Relaxed structures from a DFT study of these cases:
- tricarbonyl(trimethylenemethane)ruthenium adsorbed on a full inhibitor layer of CF3COOH (bound by CF3COOH + OH* → C2O2F3* + H2O; 3.4 per nm²) on amorphous SiO2 with 4.1 OH per nm²
- the reaction O-H* + Ru(tmm)(CO)3 → O-Ru(CO)3(tmm·H)* (Ru(tmm)(CO)3 = tricarbonyl(trimethylenemethane)ruthenium) at a full inhibitor layer of CF3COOH (bound by CF3COOH + OH* → C2O2F3* + H2O; 3.4 per nm²) on amorphous SiO2 with 4.1 OH per nm²
- the reaction [C2F3O2]* + Ru(tmm)(CO)3 → [C2F3O2]Ru(tmm)(CO)2* + CO (Ru(tmm)(CO)3 = tricarbonyl(trimethylenemethane)ruthenium) at a full inhibitor layer of CF3COOH (bound by CF3COOH + OH* → C2O2F3* + H2O; 3.4 per nm²) on amorphous SiO2 with 4.1 OH per nm²
- the reaction Ru(tmm)(CO)3 → Ru(tmm)(CO)2* + CO (Ru(tmm)(CO)3 = tricarbonyl(trimethylenemethane)ruthenium) at a full inhibitor layer of CF3COOH (bound by CF3COOH + OH* → C2O2F3* + H2O; 3.4 per nm²) on amorphous SiO2 with 4.1 OH per nm²
- tricarbonyl(trimethylenemethane)ruthenium adsorbed on a full inhibitor layer of CF3COOH (bound by CF3COOH + OH* → C2O2F3* + H2O; 3.4 per nm²), less one molecule per cell, on amorphous SiO2 with 4.1 OH per nm²
- the reaction O-H* + Ru(tmm)(CO)3 → O-Ru(CO)3(tmm·H)* (Ru(tmm)(CO)3 = tricarbonyl(trimethylenemethane)ruthenium) at a full inhibitor layer of CF3COOH (bound by CF3COOH + OH* → C2O2F3* + H2O; 3.4 per nm²), less one molecule per cell, on amorphous SiO2 with 4.1 OH per nm²
- the reaction [C2F3O2]* + Ru(tmm)(CO)3 → [C2F3O2]Ru(tmm)(CO)2* + CO (Ru(tmm)(CO)3 = tricarbonyl(trimethylenemethane)ruthenium) at a full inhibitor layer of CF3COOH (bound by CF3COOH + OH* → C2O2F3* + H2O; 3.4 per nm²), less one molecule per cell, on amorphous SiO2 with 4.1 OH per nm²
- the reaction Ru(tmm)(CO)3 → Ru(tmm)(CO)2* + CO (Ru(tmm)(CO)3 = tricarbonyl(trimethylenemethane)ruthenium) at a full inhibitor layer of CF3COOH (bound by CF3COOH + OH* → C2O2F3* + H2O; 3.4 per nm²), less one molecule per cell, on amorphous SiO2 with 4.1 OH per nm²

They can include metastable forms and reference structures, such as a clean host or a free molecule. Learned potentials proposed many of the starting structures, and made any amorphous part.

A slab (C16F15H13O67RuSi29), relaxed in r2SCAN+rVV10 with the first 34 atoms held:
141
Lattice="12.0481 0 0 -0.1842 12.0409 0 0 0 30" pbc="T T F"
H 6.495 8.504 6
H 1.397 2.37 6.221
H 5.891 4.253 6.189
H 11.44 11.547 6.235
O 0.269 11.591 6.618
O 0.771 2.226 6.933
O 8.161 3.645 7.092
H 10.633 4.226 7.212
Si 6.606 3.958 7.436
Si 6.571 8.685 7.449
Si 0.771 0.764 7.654
O 7.192 10.182 7.744
H 2.94 4.14 7.884
Si 9.444 3.98 8.027
O 5.941 2.668 8.148
O 7.549 7.546 8.092
O 5.076 8.57 8.086
O 2.237 0.405 8.21
O 6.488 5.182 8.481
O 9.145 0.083 8.704
O 11.695 0.874 8.784
O 9.067 5.368 8.81
O 3.884 10.753 8.875
O 9.703 2.679 8.951
Si 7.654 6.183 8.968
Si 7.948 10.878 9.001
Si 3.326 0.06 9.346
Si 10.2 1.178 9.301
Si 4.285 9.267 9.312
O 8.806 9.659 9.647
O 2.968 8.441 9.835
O 6.863 11.426 10.101
O 5.329 9.28 10.562
O 2.308 11.819 10.685
Si 2.99 4.297 9.331
O 2.955 5.889 9.491
O 4.467 1.169 9.662
Si 5.347 2.527 9.657
O 4.368 3.758 9.979
O 1.79 3.565 10.139
O 7.325 6.454 10.52
Si 2.833 7.033 10.594
O 6.524 2.657 10.776
O 10.341 1.107 10.904
Si 9.211 9.478 11.21
O 1.397 6.839 11.332
O 10.704 10.001 11.446
O 11.733 3.298 11.562
O 4.128 7.033 11.585
Si 1.305 3.317 11.669
O 9.023 7.97 11.739
Si 7.121 11.488 11.713
O 9.037 3.186 11.752
Si 10.454 2.385 11.908
Si 4.979 8.392 11.92
O 7.912 0.892 12.046
Si 7.592 2.471 11.972
Si 7.691 7.073 11.959
Si 2.01 0.296 12.134
O 8.212 10.383 12.091
O 1.96 1.926 12.215
O 0.326 11.816 12.339
O 6.417 7.935 12.501
O 1.732 4.592 12.606
Si 1.187 6.117 12.777
Si 11.441 10.585 12.756
O 5.92 11.27 12.786
O 4.002 9.25 12.879
O 8.044 5.906 13.01
O 2.755 11.615 13.248
O 0.261 9.336 13.292
O 10.74 1.82 13.39
O 11.727 6.079 13.41
O 7.063 2.848 13.465
O 1.931 7.165 13.787
O 10.367 11.228 13.811
Si 3.353 10.278 13.955
Si 10.227 0.666 14.373
Si 1.136 8.485 14.363
Si 5.878 11.392 14.419
O 9.251 4.137 14.544
Si 8.587 5.598 14.493
O 8.703 1.017 14.732
Si 7.354 1.923 14.774
O 6.132 0.882 14.874
Si 11.282 6.524 14.926
O 2.258 9.513 14.876
O 4.524 10.743 14.948
O 9.686 6.689 14.978
O 7.175 10.579 15.061
H 9.73 3.824 15.33
O 6.778 7.828 15.331
F 4.495 5.433 15.368
O 0.027 7.867 15.379
O 1.015 3.69 15.471
O 7.24 5.632 15.477
C 6.475 6.704 15.613
F 9.369 9.359 15.705
O 11.134 0.716 15.775
O 11.67 5.369 16.029
O 7.357 2.858 16.135
C 0.692 4.581 16.196
C 5.081 6.338 16.165
F 4.318 7.429 16.197
C 7.255 10.275 16.355
O 10.497 2.71 16.618
C 11.135 1.688 16.662
C 8.629 9.706 16.756
F 2.081 6.165 17.206
O 6.41 10.454 17.188
O 4.462 1.902 17.321
C 7.744 2.34 17.31
F 1.266 1.089 17.358
F 5.172 5.831 17.393
H 3.3 9.28 17.362
F 9.295 10.654 17.433
O 7.97 1.187 17.526
C 1.48 4.985 17.464
F 8.482 8.648 17.553
H 2.244 10.764 17.628
C 4.732 0.869 17.763
C 0.044 1.358 17.83
F 2.406 4.089 17.754
F 8.434 4.548 17.882
C 3.06 10.141 17.972
C 7.87 3.438 18.388
F 11.645 0.289 18.492
F 0.674 5.152 18.51
Ru 4.888 11.284 18.64
F 0.122 2.387 18.664
F 6.656 3.757 18.846
H 4.79 8.483 19.192
F 8.615 3.006 19.393
C 3.358 10.102 19.364
H 2.635 0.015 19.701
C 4.511 9.365 19.759
C 6.192 11.985 19.815
C 3.251 11.393 20.01
O 7.075 0.391 20.611
H 4.817 9.386 20.797
H 3.54 11.474 21.052

A slab (C15F12H14O67RuSi29), relaxed in r2SCAN+rVV10 with the first 34 atoms held:
138
Lattice="12.0481 0 0 -0.1842 12.0409 0 0 0 30" pbc="T T F"
H 6.495 8.504 6
H 1.397 2.37 6.221
H 5.891 4.253 6.189
H 11.44 11.547 6.236
O 0.269 11.591 6.618
O 0.771 2.226 6.933
O 8.161 3.645 7.092
H 10.633 4.226 7.212
Si 6.606 3.958 7.436
Si 6.571 8.685 7.449
Si 0.771 0.764 7.654
O 7.192 10.182 7.744
H 2.94 4.14 7.884
Si 9.444 3.98 8.027
O 5.941 2.668 8.148
O 7.549 7.546 8.092
O 5.076 8.57 8.086
O 2.237 0.405 8.21
O 6.488 5.182 8.481
O 9.145 0.083 8.704
O 11.695 0.874 8.784
O 9.067 5.368 8.81
O 3.884 10.753 8.875
O 9.703 2.679 8.951
Si 7.654 6.183 8.968
Si 7.948 10.878 9.001
Si 3.326 0.06 9.346
Si 10.2 1.178 9.301
Si 4.285 9.267 9.312
O 8.806 9.659 9.647
O 2.968 8.441 9.835
O 6.863 11.426 10.101
O 5.329 9.28 10.562
O 2.308 11.819 10.685
Si 3.006 4.297 9.332
O 3.002 5.893 9.465
O 4.472 1.164 9.658
Si 5.357 2.517 9.661
O 4.379 3.748 9.988
O 1.799 3.59 10.155
O 7.316 6.452 10.517
Si 2.848 7.022 10.58
O 6.541 2.631 10.779
O 10.344 1.103 10.907
Si 9.201 9.484 11.213
O 1.416 6.774 11.308
O 10.687 10.013 11.474
O 11.746 3.277 11.591
O 4.139 7.03 11.577
Si 1.321 3.31 11.682
O 9.027 7.968 11.73
Si 7.096 11.482 11.715
O 9.048 3.167 11.785
Si 10.467 2.361 11.934
Si 7.686 7.086 11.943
Si 4.975 8.395 11.918
Si 7.601 2.448 11.986
Si 2.018 0.286 12.143
O 7.925 0.87 12.081
O 8.175 10.36 12.091
O 1.977 1.919 12.22
O 0.328 11.807 12.328
O 6.422 7.949 12.496
O 1.746 4.568 12.646
O 5.858 11.299 12.74
Si 1.229 6.108 12.786
Si 11.428 10.605 12.78
O 4.012 9.234 12.899
O 8.026 5.927 13.01
O 2.789 11.6 13.225
O 0.227 9.352 13.345
O 10.749 1.797 13.421
O 11.764 6.071 13.421
O 7.058 2.837 13.476
O 1.958 7.232 13.716
O 10.348 11.23 13.844
Si 3.381 10.286 13.967
Si 10.225 0.67 14.435
Si 1.163 8.505 14.359
Si 5.942 11.329 14.398
Si 8.621 5.654 14.471
O 9.293 4.202 14.553
F 4.557 5.575 14.715
O 8.731 1.104 14.833
Si 7.338 1.912 14.786
O 6.174 0.823 14.884
Si 11.306 6.542 14.913
O 9.712 6.777 14.916
O 2.277 9.529 14.892
H 7.201 9.581 14.927
O 7.23 10.547 14.962
O 4.563 10.723 14.957
O 6.666 7.819 15.248
O 1.066 0.395 15.271
H 9.525 3.864 15.446
O 0.099 7.837 15.408
O 7.311 5.682 15.516
C 6.434 6.677 15.528
O 1.728 5.09 15.677
C 5.003 6.179 15.828
O 10.978 0.705 15.92
C 0.205 0.391 16.105
O 11.569 5.353 16.063
F 4.204 7.201 16.113
O 7.153 2.815 16.167
C 0.744 4.896 16.33
H 8.918 9.299 16.595
F 4.972 5.305 16.831
O 9.169 3.336 17.038
C 7.979 3.168 17.127
F 0.061 2.898 17.362
H 6.542 9.269 17.366
C 9.183 8.797 17.517
F 0.184 10.605 17.54
C 0.29 11.95 17.547
C 0.739 4.034 17.608
H 10.204 8.441 17.589
F 1.703 0.234 17.93
O 8.155 0.468 17.909
F 1.974 3.72 17.969
C 8.164 8.129 18.268
C 6.88 8.764 18.261
F 11.648 0.391 18.426
F 6.046 2.928 18.522
C 7.259 3.463 18.464
C 8.188 11.545 18.493
F 0.137 4.67 18.614
F 7.148 4.797 18.591
H 6.105 8.375 18.911
Ru 8.485 9.872 19.354
F 7.986 3.009 19.481
C 8.581 7.637 19.545
H 9.587 7.248 19.651
C 10.205 10.219 20.126
H 7.836 7.219 20.21
O 11.239 10.366 20.59
C 7.474 10.229 20.942
O 6.845 10.417 21.877

A slab (C15F12H14O67RuSi29), relaxed in r2SCAN+rVV10 with the first 34 atoms held:
138
Lattice="12.0481 0 0 -0.1842 12.0409 0 0 0 30" pbc="T T F"
H 6.495 8.504 6
H 1.397 2.37 6.221
H 5.891 4.253 6.189
H 11.44 11.547 6.236
O 0.269 11.591 6.618
O 0.771 2.226 6.933
O 8.161 3.645 7.092
H 10.633 4.226 7.212
Si 6.606 3.958 7.436
Si 6.571 8.685 7.449
Si 0.771 0.764 7.654
O 7.192 10.182 7.744
H 2.94 4.14 7.884
Si 9.444 3.98 8.027
O 5.941 2.668 8.148
O 7.549 7.546 8.092
O 5.076 8.57 8.086
O 2.237 0.405 8.21
O 6.488 5.182 8.481
O 9.145 0.083 8.704
O 11.695 0.874 8.784
O 9.067 5.368 8.81
O 3.884 10.753 8.875
O 9.703 2.679 8.951
Si 7.654 6.183 8.968
Si 7.948 10.878 9.001
Si 3.326 0.06 9.346
Si 10.2 1.178 9.301
Si 4.285 9.267 9.312
O 8.806 9.659 9.647
O 2.968 8.441 9.835
O 6.863 11.426 10.101
O 5.329 9.28 10.562
O 2.308 11.819 10.685
Si 3.009 4.302 9.334
O 2.999 5.897 9.48
O 4.469 1.166 9.66
Si 5.36 2.517 9.665
O 4.384 3.753 9.985
O 1.805 3.597 10.163
O 7.317 6.458 10.517
Si 2.843 7.028 10.594
O 6.528 2.62 10.802
O 10.354 1.105 10.899
Si 9.205 9.484 11.211
O 1.417 6.779 11.336
O 10.691 10.024 11.458
O 11.745 3.298 11.582
O 4.135 7.042 11.591
Si 1.319 3.327 11.689
O 9.033 7.968 11.729
Si 7.105 11.486 11.715
O 9.045 3.178 11.75
Si 10.464 2.377 11.907
Si 7.69 7.087 11.945
Si 4.98 8.403 11.923
Si 7.613 2.443 11.992
Si 2.021 0.297 12.137
O 7.953 0.866 12.075
O 8.176 10.355 12.089
O 1.97 1.927 12.221
O 0.335 11.824 12.372
O 6.426 7.953 12.499
O 1.753 4.572 12.662
O 5.871 11.322 12.749
Si 1.238 6.112 12.82
Si 11.436 10.594 12.77
O 4.021 9.265 12.892
O 8.03 5.923 13.005
O 2.783 11.639 13.248
O 0.269 9.347 13.287
O 10.731 1.782 13.374
O 7.126 2.813 13.504
O 11.79 6.068 13.484
O 1.981 7.235 13.741
O 10.35 11.202 13.838
Si 3.394 10.312 13.965
Si 1.18 8.524 14.347
Si 10.281 0.657 14.415
Si 5.967 11.332 14.408
O 9.353 4.219 14.515
Si 8.65 5.658 14.46
Si 7.417 1.895 14.82
F 4.564 5.544 14.797
O 6.242 0.815 14.917
O 8.804 1.064 14.896
O 9.711 6.807 14.899
H 7.18 9.543 14.936
O 2.283 9.56 14.88
Si 11.308 6.588 14.957
O 7.234 10.51 14.955
O 4.57 10.755 14.957
O 6.692 7.793 15.267
H 9.73 3.891 15.354
O 0.092 7.912 15.395
O 7.341 5.655 15.509
C 6.467 6.649 15.549
O 11.294 0.693 15.735
O 0.048 2.805 15.706
C 5.042 6.158 15.893
O 1.732 5.336 15.995
C 0.077 1.67 16.08
O 7.249 2.819 16.186
O 11.541 5.514 16.205
F 4.257 7.187 16.186
F 1.804 0.103 16.447
H 9.012 9.499 16.467
C 0.73 5.233 16.637
F 5.035 5.295 16.904
C 1.155 1.121 17.04
O 9.312 3.221 17.013
C 8.116 3.152 17.122
F 2.037 2.063 17.342
H 10.469 8.762 17.315
C 9.414 9.008 17.345
H 6.739 9.194 17.45
O 8.03 0.509 17.983
C 0.715 4.867 18.137
F 0.597 0.666 18.163
C 8.548 8.212 18.16
C 7.209 8.703 18.293
F 11.956 3.839 18.402
C 7.435 3.559 18.45
F 7.384 4.904 18.501
C 8.22 11.598 18.506
F 6.201 3.084 18.563
F 1.937 4.583 18.561
F 0.265 5.935 18.824
H 6.543 8.213 18.993
Ru 8.783 9.953 19.272
H 10.18 7.455 19.373
C 9.134 7.734 19.374
F 8.161 3.135 19.48
C 10.524 10.49 19.87
H 8.504 7.223 20.091
O 11.577 10.759 20.222
C 7.911 10.144 20.968
O 7.371 10.208 21.973

A slab (C15F12H14O67RuSi29), relaxed in r2SCAN+rVV10 with the first 34 atoms held:
138
Lattice="12.0481 0 0 -0.1842 12.0409 0 0 0 30" pbc="T T F"
H 6.495 8.504 6
H 1.397 2.37 6.221
H 5.891 4.253 6.189
H 11.44 11.547 6.236
O 0.269 11.591 6.618
O 0.771 2.226 6.933
O 8.161 3.645 7.092
H 10.633 4.226 7.212
Si 6.606 3.958 7.436
Si 6.571 8.685 7.449
Si 0.771 0.764 7.654
O 7.192 10.182 7.744
H 2.94 4.14 7.884
Si 9.444 3.98 8.027
O 5.941 2.668 8.148
O 7.549 7.546 8.092
O 5.076 8.57 8.086
O 2.237 0.405 8.21
O 6.488 5.182 8.481
O 9.145 0.083 8.704
O 11.695 0.874 8.784
O 9.067 5.368 8.81
O 3.884 10.753 8.875
O 9.703 2.679 8.951
Si 7.654 6.183 8.968
Si 7.948 10.878 9.001
Si 3.326 0.06 9.346
Si 10.2 1.178 9.301
Si 4.285 9.267 9.312
O 8.806 9.659 9.647
O 2.968 8.441 9.835
O 6.863 11.426 10.101
O 5.329 9.28 10.562
O 2.308 11.819 10.685
Si 3.008 4.298 9.331
O 2.992 5.893 9.474
O 4.468 1.167 9.658
Si 5.355 2.519 9.66
O 4.382 3.755 9.985
O 1.806 3.58 10.15
O 7.31 6.455 10.517
Si 2.84 7.025 10.586
O 6.532 2.63 10.785
O 10.34 1.103 10.903
Si 9.19 9.486 11.221
O 1.405 6.78 11.313
O 10.673 10.011 11.507
O 11.741 3.288 11.56
O 4.128 7.036 11.586
Si 1.314 3.307 11.672
O 9.012 7.968 11.735
Si 7.091 11.492 11.715
O 9.042 3.183 11.754
Si 10.459 2.378 11.906
Si 7.673 7.084 11.949
Si 4.971 8.399 11.921
Si 7.605 2.455 11.98
Si 2.004 0.279 12.138
O 7.932 0.877 12.082
O 8.158 10.36 12.092
O 1.959 1.914 12.221
O 0.312 11.813 12.327
O 6.409 7.943 12.51
O 1.736 4.562 12.641
O 5.841 11.333 12.728
Si 1.211 6.099 12.785
Si 11.427 10.606 12.807
O 4.012 9.252 12.891
O 8.006 5.917 13.011
O 2.756 11.597 13.238
O 0.243 9.353 13.347
O 10.734 1.823 13.393
O 11.752 6.054 13.429
O 7.092 2.85 13.48
O 1.949 7.197 13.734
O 10.344 11.251 13.862
Si 3.371 10.285 13.971
Si 10.249 0.7 14.427
Si 1.168 8.492 14.362
Si 5.923 11.356 14.387
Si 8.613 5.664 14.47
O 9.3 4.218 14.555
Si 7.363 1.917 14.784
O 6.177 0.852 14.872
O 8.75 1.091 14.86
Si 11.288 6.538 14.917
O 9.698 6.799 14.892
O 2.307 9.481 14.895
O 7.209 10.573 14.938
H 7.147 9.613 15.049
O 4.546 10.758 14.951
H 9.564 3.879 15.436
O 0.091 7.834 15.404
O 6.86 7.865 15.367
O 0.741 11.816 15.367
O 7.322 5.68 15.546
C 6.59 6.759 15.749
O 11.102 0.945 15.842
O 1.716 5.137 16.003
C 0.274 0.488 16.077
O 11.526 5.406 16.112
O 7.22 2.795 16.188
F 4.366 7.345 16.263
H 10.335 9.287 16.301
H 9.04 10.595 16.313
F 4.86 5.237 16.353
C 0.695 5.166 16.621
C 5.314 6.466 16.574
C 9.751 9.999 16.87
O 9.288 3.197 17.009
F 1.404 2.26 17.093
C 8.105 3.025 17.142
C 0.854 1.063 17.388
F 1.803 0.271 17.865
F 5.606 6.591 17.877
O 8.989 6.192 17.996
O 5.945 9.672 17.958
C 10.287 10.512 18.093
C 0.61 5.013 18.155
F 11.977 1.249 18.325
C 8.94 7.302 18.287
H 11.672 8.859 18.328
C 7.023 9.442 18.26
H 8.692 11.962 18.311
C 7.428 3.051 18.529
F 11.722 4.139 18.516
F 6.462 3.971 18.559
F 1.777 4.645 18.662
F 0.282 6.216 18.669
Ru 8.855 9.152 18.742
F 6.882 1.85 18.773
C 9.384 11.324 18.848
C 11.062 9.582 18.854
F 8.313 3.318 19.478
H 11.402 9.869 19.842
H 9.68 11.665 19.832
C 8.56 8.892 20.617
O 8.407 8.762 21.742

A slab (C8F12H8O64Si29), relaxed in r2SCAN+rVV10 with the first 34 atoms held:
121
Lattice="12.0481 0 0 -0.1842 12.0409 0 0 0 27.5" pbc="T T F"
H 6.495 8.504 6
H 1.397 2.37 6.221
H 5.891 4.253 6.189
H 11.44 11.547 6.235
O 0.269 11.591 6.618
O 0.771 2.226 6.933
O 8.161 3.645 7.092
H 10.633 4.226 7.212
Si 6.606 3.958 7.436
Si 6.571 8.685 7.449
Si 0.771 0.764 7.654
O 7.192 10.182 7.743
H 2.94 4.14 7.884
Si 9.444 3.98 8.027
O 5.941 2.668 8.148
O 7.549 7.546 8.092
O 5.076 8.57 8.086
O 2.237 0.405 8.21
O 6.488 5.182 8.481
O 9.145 0.083 8.704
O 11.695 0.874 8.784
O 9.067 5.368 8.81
O 3.884 10.753 8.875
O 9.703 2.679 8.951
Si 7.654 6.183 8.968
Si 7.948 10.878 9
Si 3.326 0.06 9.347
Si 10.2 1.178 9.301
Si 4.285 9.267 9.312
O 8.806 9.659 9.647
O 2.968 8.441 9.835
O 6.863 11.426 10.101
O 5.329 9.28 10.562
O 2.308 11.819 10.685
Si 3.003 4.291 9.33
O 3.003 5.888 9.457
O 4.471 1.163 9.655
Si 5.354 2.516 9.657
O 4.375 3.746 9.988
O 1.795 3.588 10.153
O 7.31 6.449 10.52
Si 2.856 7.02 10.566
O 6.534 2.629 10.775
O 10.332 1.093 10.905
Si 9.19 9.48 11.22
O 1.414 6.799 11.278
O 10.673 9.996 11.511
O 11.727 3.273 11.563
O 4.14 7.023 11.569
Si 1.299 3.301 11.673
O 9.009 7.963 11.735
Si 7.085 11.48 11.717
O 9.034 3.165 11.768
Si 10.451 2.358 11.922
Si 4.969 8.393 11.916
Si 7.591 2.446 11.98
Si 7.67 7.083 11.952
Si 2.003 0.274 12.144
O 7.913 0.868 12.087
O 8.164 10.358 12.093
O 1.953 1.909 12.214
O 0.32 11.779 12.325
O 6.406 7.943 12.511
O 1.702 4.573 12.633
Si 1.186 6.117 12.732
O 5.84 11.296 12.732
Si 11.422 10.589 12.813
O 3.992 9.221 12.891
O 7.999 5.925 13.027
O 2.765 11.579 13.231
O 11.706 6.144 13.309
O 10.735 1.803 13.407
O 0.215 9.331 13.384
O 7.045 2.839 13.467
O 1.937 7.164 13.736
O 10.368 11.24 13.889
Si 3.364 10.267 13.967
Si 10.237 0.69 14.449
Si 1.151 8.459 14.379
Si 5.925 11.334 14.392
O 9.234 4.145 14.505
Si 8.614 5.622 14.469
O 8.728 1.103 14.836
Si 7.333 1.904 14.767
O 6.15 0.836 14.86
Si 11.33 6.469 14.866
O 9.737 6.689 14.949
O 2.28 9.479 14.894
O 4.55 10.713 14.949
O 7.226 10.595 14.962
H 7.204 9.633 15.06
O 1.075 0.566 15.224
O 7.01 7.877 15.309
H 9.506 3.803 15.381
O 0.101 7.757 15.42
O 7.355 5.684 15.594
O 11.812 5.108 15.666
C 6.701 6.817 15.78
O 10.998 0.834 15.922
C 0.255 0.658 16.093
O 7.159 2.784 16.173
F 4.778 5.553 16.359
F 4.677 7.703 16.602
C 5.47 6.642 16.696
C 11.973 4.564 16.874
O 9.174 3.371 17.01
O 0.344 3.464 17.044
C 7.988 3.171 17.113
C 0.62 0.455 17.58
F 10.527 6.249 17.736
F 1.833 0.926 17.835
F 0.444 11.163 17.8
C 11.6 5.495 18.05
F 5.881 6.517 17.963
F 5.997 3.651 18.342
F 0.577 6.323 18.294
F 11.795 1.003 18.416
C 7.284 3.345 18.479
F 7.381 2.187 19.147
F 11.331 4.805 19.142
F 7.886 4.299 19.183

A slab (C8F12H8O64Si29), relaxed in r2SCAN+rVV10 with the first 34 atoms held:
121
Lattice="12.0481 0 0 -0.1842 12.0409 0 0 0 27.5" pbc="T T F"
H 6.495 8.504 6
H 1.397 2.37 6.221
H 5.891 4.253 6.189
H 11.44 11.547 6.235
O 0.269 11.591 6.618
O 0.771 2.226 6.933
O 8.161 3.645 7.092
H 10.633 4.226 7.212
Si 6.606 3.958 7.436
Si 6.571 8.685 7.449
Si 0.771 0.764 7.654
O 7.192 10.182 7.743
H 2.94 4.14 7.884
Si 9.444 3.98 8.027
O 5.941 2.668 8.148
O 7.549 7.546 8.092
O 5.076 8.57 8.086
O 2.237 0.405 8.21
O 6.488 5.182 8.481
O 9.145 0.083 8.704
O 11.695 0.874 8.784
O 9.067 5.368 8.81
O 3.884 10.753 8.875
O 9.703 2.679 8.951
Si 7.654 6.183 8.968
Si 7.948 10.878 9
Si 3.326 0.06 9.347
Si 10.2 1.178 9.301
Si 4.285 9.267 9.312
O 8.806 9.659 9.647
O 2.968 8.441 9.835
O 6.863 11.426 10.101
O 5.329 9.28 10.562
O 2.308 11.819 10.685
Si 2.995 4.291 9.334
O 2.966 5.886 9.481
O 4.47 1.167 9.658
Si 5.353 2.521 9.659
O 4.375 3.754 9.983
O 1.796 3.571 10.157
O 7.314 6.454 10.52
Si 2.84 7.027 10.585
O 6.532 2.64 10.78
O 10.336 1.097 10.903
Si 9.199 9.486 11.217
O 1.405 6.818 11.325
O 10.686 10.004 11.489
O 11.738 3.274 11.582
O 4.135 7.027 11.576
Si 1.311 3.3 11.685
O 9.016 7.97 11.735
Si 7.092 11.481 11.715
O 9.043 3.169 11.767
Si 10.459 2.358 11.923
Si 7.678 7.087 11.95
Si 4.971 8.395 11.919
Si 7.599 2.452 11.979
Si 2.012 0.28 12.143
O 7.913 0.873 12.081
O 8.178 10.367 12.091
O 1.973 1.915 12.228
O 0.321 11.807 12.315
O 6.41 7.942 12.513
O 1.732 4.576 12.632
O 5.852 11.287 12.735
Si 1.197 6.108 12.773
Si 11.444 10.594 12.788
O 3.995 9.227 12.891
O 8.017 5.93 13.022
O 2.777 11.59 13.228
O 0.277 9.34 13.305
O 10.733 1.778 13.397
O 11.737 6.07 13.414
O 7.073 2.843 13.476
O 1.938 7.159 13.78
O 10.376 11.211 13.872
Si 3.373 10.277 13.968
Si 10.243 0.661 14.431
Si 1.161 8.488 14.363
Si 5.937 11.326 14.394
O 9.289 4.186 14.523
Si 8.621 5.64 14.474
O 8.738 1.071 14.829
Si 7.353 1.893 14.767
O 6.164 0.831 14.856
Si 11.299 6.536 14.919
O 2.29 9.493 14.896
O 9.704 6.755 14.95
O 7.233 10.575 14.965
O 4.559 10.718 14.952
H 7.198 9.615 15.076
O 1.033 0.147 15.286
O 0.509 3.428 15.375
H 9.564 3.837 15.396
O 0.057 7.862 15.388
O 6.891 7.857 15.414
O 7.325 5.659 15.548
C 6.578 6.738 15.714
O 11.019 0.833 15.895
F 4.307 7.311 15.934
F 4.788 5.2 16.045
O 11.661 5.386 16.045
C 0.248 0.538 16.101
C 0.47 4.365 16.112
O 7.207 2.768 16.174
C 5.206 6.425 16.359
O 9.243 3.282 17.012
C 8.063 3.07 17.127
F 2.097 5.717 17.142
C 1.432 4.558 17.307
F 2.314 3.572 17.371
C 0.601 0.696 17.595
F 5.308 6.52 17.689
F 1.912 0.668 17.776
F 0.114 1.837 18.096
F -0.134 11.717 18.275
F 6.28 3.92 18.436
C 7.356 3.131 18.499
F 0.758 4.625 18.456
F 6.964 1.899 18.842
F 8.177 3.597 19.429
